Relaxed surfaces of In6IrO12 (R-3)

Miller indices refer to the conventional cell with roughly a = 9.5 Å, c = 8.9 Å. A slab's termination, or an adsorbate's site, needn't be the most stable one. Unless it was free, the lattice is the bulk crystal's, which may come from another functional.

A (0001) slab (48 In, 8 Ir and 96 O atoms), relaxed in r2SCAN+rVV10:
152
Lattice="9.4452 0 0 0 16.3595 0 0 0 25.3516" pbc="T T F"
O 8.921 3.881 7.238
O 1.623 5.786 7.239
O 8.344 6.692 7.239
O 4.198 12.061 7.238
O 6.346 13.966 7.239
O 3.621 14.871 7.239
O 5.885 1.201 7.577
O 2.821 2.483 7.577
O 5.463 4.496 7.576
O 1.163 9.381 7.577
O 7.543 10.662 7.577
O 0.74 12.675 7.576
In 3.94 0.647 8.087
In 6.915 3.088 8.087
In 3.314 4.444 8.087
Ir 0 5.453 8.118
In 8.662 8.826 8.087
In 2.193 11.268 8.087
In 8.037 12.624 8.087
Ir 4.722 13.633 8.118
In 0.921 2.163 8.414
In 6.137 6.3 8.412
In 2.389 7.895 8.414
In 5.644 10.343 8.414
In 1.414 14.48 8.412
In 7.111 16.075 8.414
O 1.914 0.14 8.633
O 8.368 1.587 8.633
O 3.887 6.453 8.633
O 6.636 8.32 8.633
O 3.645 9.767 8.633
O 8.61 14.632 8.633
O 1.165 4.205 9.224
O 7.782 5.066 9.224
O 0.496 7.088 9.223
O 5.888 12.385 9.224
O 3.059 13.246 9.224
O 5.219 15.268 9.223
O 4.005 1.263 10.191
O 6.349 2.834 10.19
O 3.815 4.079 10.19
O 8.727 9.443 10.191
O 1.626 11.014 10.19
O 8.538 12.259 10.189
O 0.858 1.802 10.604
O 5.855 6.536 10.603
O 2.734 8.021 10.605
O 5.581 9.982 10.604
O 1.132 14.715 10.603
O 7.456 16.201 10.605
In 2.175 0.254 10.96
In 8.139 1.756 10.959
In 3.856 6.169 10.961
In 6.897 8.433 10.96
In 3.416 9.936 10.959
In 8.579 14.348 10.961
Ir 4.723 2.726 11.236
Ir 0 10.906 11.236
In 1.374 3.725 11.364
In 7.261 5.127 11.364
In 0.81 7.508 11.363
In 6.097 11.905 11.364
In 2.539 13.307 11.364
In 5.532 15.687 11.364
O 8.657 3.647 11.734
O 1.958 5.674 11.733
O 8.275 7.038 11.734
O 3.935 11.827 11.734
O 6.68 13.854 11.733
O 3.553 15.217 11.734
O 5.647 1.398 12.261
O 3.109 2.591 12.261
O 5.41 4.195 12.259
O 0.925 9.578 12.261
O 7.831 10.771 12.261
O 0.687 12.375 12.259
O 1.614 0.135 13.091
O 8.52 1.329 13.09
O 4.035 6.711 13.093
O 6.336 8.315 13.091
O 3.798 9.508 13.09
O 8.758 14.891 13.093
O 1.17 3.869 13.618
O 7.487 5.232 13.618
O 0.788 7.259 13.617
O 5.892 12.048 13.618
O 2.765 13.412 13.618
O 5.511 15.439 13.617
In 8.636 3.399 13.988
In 2.184 5.78 13.988
In 8.071 7.181 13.988
In 3.913 11.578 13.988
In 6.906 13.959 13.988
In 3.348 15.361 13.988
Ir 0 0 14.116
Ir 4.722 8.18 14.116
In 6.029 0.971 14.392
In 2.548 2.473 14.392
In 5.589 4.738 14.391
In 1.307 9.15 14.392
In 7.27 10.653 14.392
In 0.866 12.917 14.391
O 3.864 0.925 14.747
O 6.712 2.885 14.747
O 3.59 4.371 14.748
O 8.587 9.104 14.747
O 1.989 11.065 14.747
O 8.313 12.55 14.748
O 0.718 1.464 15.161
O 5.63 6.827 15.162
O 3.097 8.072 15.161
O 5.44 9.643 15.161
O 0.908 15.007 15.162
O 7.819 16.252 15.161
O 8.949 3.818 16.129
O 1.664 5.84 16.127
O 8.28 6.701 16.127
O 4.226 11.998 16.129
O 6.386 14.02 16.127
O 3.557 14.881 16.128
O 5.8 1.139 16.719
O 2.809 2.587 16.719
O 5.558 4.454 16.719
O 1.077 9.319 16.719
O 7.532 10.767 16.719
O 0.835 12.633 16.719
In 3.801 0.563 16.938
In 7.056 3.011 16.938
In 3.308 4.606 16.939
In 8.524 8.743 16.938
In 2.334 11.191 16.938
In 8.031 12.786 16.939
Ir 0 5.454 17.234
Ir 4.723 13.633 17.234
In 0.783 2.08 17.264
In 6.131 6.462 17.265
In 2.53 7.818 17.265
In 5.506 10.26 17.264
In 1.408 14.642 17.265
In 7.252 15.998 17.265
O 1.902 0.244 17.775
O 8.283 1.526 17.775
O 3.982 6.411 17.776
O 6.624 8.424 17.775
O 3.56 9.705 17.775
O 8.705 14.59 17.776
O 1.101 4.215 18.113
O 7.822 5.121 18.112
O 0.524 7.025 18.114
O 5.824 12.394 18.113
O 3.1 13.3 18.112
O 5.247 15.204 18.114

A (21-31) slab (48 In, 8 Ir and 96 O atoms), relaxed in r2SCAN+rVV10:
152
Lattice="12.4321 0 0 2.8794 12.6902 0 0 0 26.8584" pbc="T T F"
O 5.553 4.316 7.53
O 11.769 4.316 7.53
O 5.164 9.024 8.183
O 11.38 9.024 8.183
O 2 0.087 8.362
O 8.216 0.087 8.362
O 2.071 7.293 8.425
O 8.287 7.293 8.425
O 5.424 1.758 8.476
O 11.64 1.758 8.476
O 1.795 3.305 8.595
O 8.011 3.305 8.595
In 3.31 1.705 8.913
In 9.526 1.705 8.913
Ir 6.17 3.579 8.976
Ir 12.386 3.579 8.976
In 5.757 10.852 8.975
In 11.973 10.852 8.975
In 2.796 5.374 9.217
In 9.012 5.374 9.217
In 6.335 7.426 9.151
In 12.552 7.426 9.151
In 2.992 12.687 9.205
In 9.208 12.687 9.205
In 3.313 8.699 9.306
In 9.529 8.699 9.306
O 4.207 3.799 9.573
O 10.423 3.799 9.573
O 6.862 5.332 9.641
O 13.078 5.332 9.641
O 7.194 12.194 9.612
O 13.41 12.194 9.612
O 4.406 6.898 9.775
O 10.622 6.898 9.775
O 3.811 10.69 9.912
O 10.027 10.69 9.912
O 7.037 9.339 10.097
O 13.253 9.339 10.097
O 6.318 3.104 10.843
O 12.534 3.104 10.843
O 3.066 1.701 10.987
O 9.282 1.701 10.987
O 0.11 0.169 11.324
O 6.326 0.169 11.324
O 2.824 5.387 11.36
O 9.041 5.387 11.36
O 2.862 8.534 11.526
O 9.078 8.534 11.526
O 6.541 7.206 11.594
O 12.757 7.205 11.594
In 4.001 3.493 11.746
In 10.217 3.493 11.746
In 4.274 0.069 11.822
In 10.49 0.069 11.822
In 4.283 6.859 11.903
In 10.499 6.859 11.903
In 7.103 5.043 11.975
In 13.319 5.043 11.975
Ir 7.225 8.966 11.978
Ir 13.441 8.966 11.978
In 3.815 10.888 12.055
In 10.031 10.888 12.055
In 1.232 1.609 12.226
In 7.448 1.609 12.226
O 7.852 10.745 12.345
O 14.068 10.745 12.345
O 5.41 9.42 12.422
O 11.626 9.42 12.422
O 5.136 4.971 12.688
O 11.352 4.971 12.688
O 5.294 12.422 12.668
O 11.51 12.422 12.668
O 2.065 3.35 12.916
O 8.281 3.35 12.916
O 4.94 1.932 13.015
O 11.156 1.932 13.015
O 7.493 8.613 13.843
O 13.709 8.613 13.843
O 4.151 7.194 13.943
O 10.367 7.194 13.943
O 7.296 5.574 14.17
O 13.512 5.574 14.17
O 3.802 10.814 14.19
O 10.018 10.814 14.19
O 0.807 1.125 14.436
O 7.023 1.125 14.436
O 7.459 12.49 14.514
O 13.675 12.49 14.514
In 4.984 8.936 14.632
In 11.2 8.936 14.632
In 5.28 12.347 14.803
In 11.496 12.347 14.803
Ir 5.207 1.579 14.88
Ir 11.423 1.579 14.88
In 5.329 5.502 14.884
In 11.545 5.502 14.884
In 1.933 3.686 14.956
In 8.149 3.686 14.956
In 8.158 10.476 15.037
In 14.374 10.476 15.037
In 2.215 7.051 15.112
In 8.431 7.051 15.112
O 3.354 2.011 15.332
O 9.57 2.011 15.332
O 5.891 3.339 15.265
O 12.107 3.339 15.265
O 3.392 5.158 15.498
O 9.608 5.158 15.498
O 6.106 10.376 15.535
O 12.322 10.376 15.535
O 3.15 8.844 15.871
O 9.366 8.844 15.871
O 6.114 7.441 16.015
O 12.33 7.441 16.015
O 5.395 1.206 16.761
O 11.611 1.206 16.761
O 5.285 12.545 16.947
O 11.501 12.545 16.947
O 1.81 3.647 17.083
O 8.027 3.647 17.083
O 5.57 5.213 17.217
O 11.786 5.213 17.217
O 8.118 11.041 17.247
O 14.334 11.041 17.247
O 2.009 6.746 17.285
O 8.226 6.746 17.285
In 2.903 1.846 17.552
In 9.12 1.846 17.552
In 3.42 5.171 17.641
In 9.636 5.171 17.641
In 6.097 3.119 17.707
In 12.313 3.119 17.707
In 6.104 10.548 17.654
In 12.32 10.548 17.654
Ir 6.262 6.966 17.882
Ir 12.478 6.965 17.882
In 2.906 8.84 17.945
In 9.122 8.84 17.945
In 3.339 12.383 17.883
In 9.555 12.383 17.883
O 4.421 7.24 18.264
O 10.637 7.239 18.264
O 4.145 3.252 18.433
O 10.361 3.252 18.433
O 7.008 8.787 18.383
O 13.224 8.787 18.383
O 4.216 10.458 18.497
O 10.432 10.458 18.497
O 1.052 1.521 18.675
O 7.268 1.521 18.675
O 6.879 6.229 19.329
O 13.095 6.228 19.329

A (11-20) slab (24 In, 4 Ir and 48 O atoms), relaxed in r2SCAN+rVV10:
76
Lattice="6.2161 0 0 -1.9196 7.8525 0 0 0 32.9143" pbc="T T F"
O 2.265 4.817 7.458
In 1.446 2.844 7.741
O 0.381 1.077 7.793
O 3.371 2.358 8.156
O -1.148 6.295 8.236
In 4.152 4.379 8.278
O -0.04 3.914 8.595
In 0.944 6.053 8.596
O 2.598 7.454 8.783
Ir -1.869 7.821 9.279
O 1.942 0.11 9.845
In 3.424 1.71 10.156
O 4.177 3.83 10.336
O 5.619 1.423 10.418
O 1.179 5.433 10.559
In -0.032 3.551 10.869
O 4.175 6.762 10.944
O 1.887 2.935 11.288
In 3.028 4.918 11.635
In 0.253 6.843 11.841
O 3.406 0.868 12.088
O -0.647 4.947 12.537
In 5.31 0.294 12.664
O 2.16 6.28 12.944
O -0.307 2.428 13.06
In 1.969 2.096 13.23
O 1.095 0.045 13.266
O 3.425 3.737 13.497
Ir -0.957 3.928 14.123
O 0.845 4.124 14.748
In 2.368 5.735 14.934
O 3.219 7.822 14.9
O 4.609 5.448 15.11
O 2.137 1.601 15.236
In -0.981 7.556 15.445
O 4.954 2.903 15.716
O 0.897 6.942 16.064
In 3.993 0.995 16.289
In 1.263 2.931 16.624
O 2.439 4.837 16.849
O 0.302 1.024 17.198
In 4.317 4.224 17.468
O 3.119 2.326 17.677
O -1.272 6.331 17.803
O 0.118 3.957 18.013
In 0.968 6.044 17.979
O 2.491 7.655 18.165
Ir 4.293 7.851 18.79
O 1.831 0.19 19.416
O 4.161 3.883 19.647
In 3.287 1.831 19.684
O 5.562 1.499 19.854
O 1.176 5.5 19.97
In -0.054 3.633 20.249
O 3.983 6.833 20.376
O 1.85 3.06 20.826
In 3.083 4.937 21.072
In 0.308 6.862 21.278
O 3.369 0.992 21.625
In 5.288 0.377 22.044
O -0.839 5.018 21.969
O 2.157 6.347 22.354
O -0.364 2.504 22.495
O 1.079 0.098 22.577
In 1.832 2.217 22.758
O 3.314 3.817 23.068
Ir 5.205 3.958 23.634
O 0.738 4.325 24.13
O 5.296 0.013 24.318
In 2.392 5.727 24.317
In -0.815 7.401 24.635
O 4.485 5.484 24.677
O 1.885 1.569 24.757
O 4.875 2.85 25.12
In 3.81 1.083 25.172
O 1.072 6.962 25.455

A (0001) slab (72 In, 12 Ir and 144 O atoms), relaxed in r2SCAN+rVV10 with the first 76 atoms held:
228
Lattice="9.4452 0 0 0 16.3595 0 0 0 31.3189" pbc="T T F"
O 1.616 0.223 13.137
O 8.444 1.287 13.137
O 4.108 6.669 13.137
O 6.338 8.403 13.137
O 3.721 9.467 13.137
O 8.831 14.849 13.137
O 1.147 3.84 13.61
O 7.474 5.266 13.61
O 0.823 7.253 13.61
O 5.87 12.02 13.61
O 2.752 13.446 13.61
O 5.546 15.433 13.61
In 8.608 3.393 13.982
In 2.203 5.758 13.982
In 8.079 7.209 13.982
In 3.885 11.572 13.982
In 6.926 13.938 13.982
In 3.357 15.389 13.982
Ir 0 0 14.168
Ir 4.723 8.18 14.168
In 6.088 0.971 14.353
In 2.519 2.422 14.353
In 5.56 4.787 14.353
In 1.366 9.151 14.353
In 7.242 10.601 14.353
In 0.838 12.967 14.353
O 3.899 0.926 14.726
O 6.693 2.914 14.726
O 3.575 4.34 14.726
O 8.622 9.106 14.726
O 1.971 11.093 14.726
O 8.298 12.52 14.726
O 0.614 1.511 15.198
O 5.724 6.892 15.198
O 3.107 7.956 15.198
O 5.337 9.691 15.198
O 1.001 15.072 15.198
O 7.83 16.136 15.198
O 8.831 3.942 16.121
O 1.616 5.677 16.121
O 8.444 6.741 16.121
O 4.108 12.122 16.121
O 6.338 13.856 16.121
O 3.721 14.92 16.121
O 5.87 1.113 16.593
O 2.752 2.54 16.593
O 5.546 4.527 16.593
O 1.147 9.293 16.593
O 7.474 10.719 16.593
O 0.823 12.707 16.593
In 3.885 0.666 16.966
In 6.926 3.032 16.966
In 3.357 4.482 16.966
In 8.608 8.846 16.966
In 2.203 11.211 16.966
In 8.079 12.662 16.966
Ir 0 5.453 17.151
Ir 4.723 13.633 17.151
In 0.838 2.061 17.337
In 6.088 6.424 17.337
In 2.519 7.875 17.337
In 5.56 10.24 17.337
In 1.366 14.604 17.337
In 7.242 16.055 17.337
O 1.971 0.187 17.709
O 8.298 1.613 17.709
O 3.899 6.379 17.709
O 6.693 8.367 17.709
O 3.575 9.793 17.709
O 8.622 14.559 17.709
O 1.001 4.166 18.182
O 7.83 5.23 18.182
O 0.614 6.964 18.182
O 5.724 12.345 18.182
O 3.107 13.409 18.182
O 5.337 15.144 18.182
O 8.917 3.883 7.248
O 1.624 5.78 7.249
O 8.348 6.694 7.248
O 4.194 12.063 7.248
O 6.347 13.96 7.249
O 3.625 14.874 7.249
O 5.884 1.191 7.572
O 2.813 2.489 7.574
O 5.473 4.5 7.572
O 1.161 9.371 7.572
O 7.535 10.669 7.574
O 0.75 12.679 7.572
In 3.933 0.65 8.08
In 6.915 3.081 8.079
In 3.321 4.448 8.08
Ir 0 5.453 8.13
In 8.656 8.83 8.079
In 2.192 11.261 8.079
In 8.043 12.628 8.08
Ir 4.723 13.633 8.13
In 0.915 2.161 8.419
In 6.137 6.307 8.418
In 2.394 7.892 8.419
In 5.638 10.341 8.419
In 1.414 14.487 8.418
In 7.117 16.072 8.419
O 1.908 0.147 8.633
O 8.364 1.58 8.634
O 3.896 6.453 8.633
O 6.631 8.327 8.633
O 3.641 9.76 8.633
O 8.618 14.633 8.633
O 1.157 4.201 9.237
O 7.782 5.076 9.237
O 0.505 7.084 9.234
O 5.879 12.381 9.237
O 3.06 13.256 9.237
O 5.227 15.263 9.235
O 3.988 1.271 10.172
O 6.35 2.816 10.171
O 3.829 4.089 10.171
O 8.711 9.451 10.172
O 1.627 10.996 10.171
O 8.552 12.269 10.171
O 0.834 1.799 10.616
O 5.864 6.558 10.615
O 2.748 8.002 10.616
O 5.557 9.979 10.616
O 1.142 14.738 10.615
O 7.471 16.182 10.616
In 2.173 0.276 10.979
In 8.121 1.743 10.979
In 3.876 6.16 10.979
In 6.895 8.456 10.979
In 3.398 9.923 10.979
In 8.599 14.339 10.979
Ir 4.723 2.726 11.212
Ir 0 10.906 11.212
In 1.357 3.722 11.366
In 7.267 5.144 11.366
In 0.821 7.494 11.365
In 6.08 11.901 11.366
In 2.545 13.324 11.366
In 5.544 15.674 11.365
O 8.635 3.637 11.746
O 1.977 5.66 11.745
O 8.278 7.063 11.746
O 3.913 11.817 11.746
O 6.7 13.839 11.745
O 3.555 15.243 11.746
O 5.644 1.392 12.233
O 3.106 2.596 12.232
O 5.417 4.195 12.23
O 0.921 9.571 12.232
O 7.828 10.776 12.232
O 0.694 12.375 12.23
O 4.028 1.258 19.089
O 6.339 2.857 19.087
O 3.802 4.062 19.086
O 8.751 9.438 19.089
O 1.617 11.036 19.087
O 8.524 12.241 19.087
O 0.81 1.816 19.573
O 5.89 6.57 19.573
O 2.745 7.973 19.574
O 5.533 9.995 19.573
O 1.167 14.75 19.573
O 7.468 16.153 19.574
In 2.178 0.309 19.953
In 8.088 1.732 19.953
In 3.901 6.139 19.954
In 6.9 8.489 19.953
In 3.365 9.911 19.953
In 8.624 14.319 19.954
Ir 4.722 2.727 20.107
Ir 0 10.907 20.107
In 1.325 3.71 20.34
In 7.272 5.177 20.34
In 0.846 7.473 20.34
In 6.047 11.89 20.34
In 2.55 13.357 20.34
In 5.569 15.653 20.34
O 8.611 3.654 20.703
O 1.974 5.631 20.703
O 8.304 7.075 20.704
O 3.888 11.834 20.703
O 6.697 13.811 20.703
O 3.581 15.255 20.704
O 5.616 1.364 21.148
O 3.096 2.637 21.148
O 5.457 4.182 21.147
O 0.893 9.544 21.148
O 7.818 10.817 21.148
O 0.734 12.361 21.147
O 1.663 0.377 22.082
O 8.289 1.252 22.082
O 4.218 6.549 22.084
O 6.386 8.557 22.082
O 3.566 9.432 22.082
O 8.94 14.729 22.084
O 1.081 3.873 22.685
O 7.537 5.306 22.686
O 0.827 7.18 22.685
O 5.804 12.053 22.685
O 2.814 13.486 22.686
O 5.55 15.36 22.686
In 8.53 3.292 22.9
In 2.328 5.741 22.9
In 8.031 7.326 22.901
In 3.807 11.472 22.9
In 7.051 13.92 22.9
In 3.308 15.506 22.901
Ir 0 0 23.189
In 6.124 1.005 23.239
In 2.53 2.372 23.24
In 5.512 4.803 23.239
Ir 4.723 8.18 23.189
In 1.402 9.185 23.239
In 7.253 10.552 23.24
In 0.789 12.983 23.239
O 3.973 0.953 23.747
O 6.633 2.964 23.745
O 3.562 4.262 23.747
O 8.695 9.133 23.747
O 1.91 11.144 23.745
O 8.284 12.442 23.747
O 0.529 1.57 24.071
O 5.82 6.938 24.07
O 3.098 7.852 24.07
O 5.251 9.749 24.071
O 1.098 15.118 24.07
O 7.821 16.032 24.07
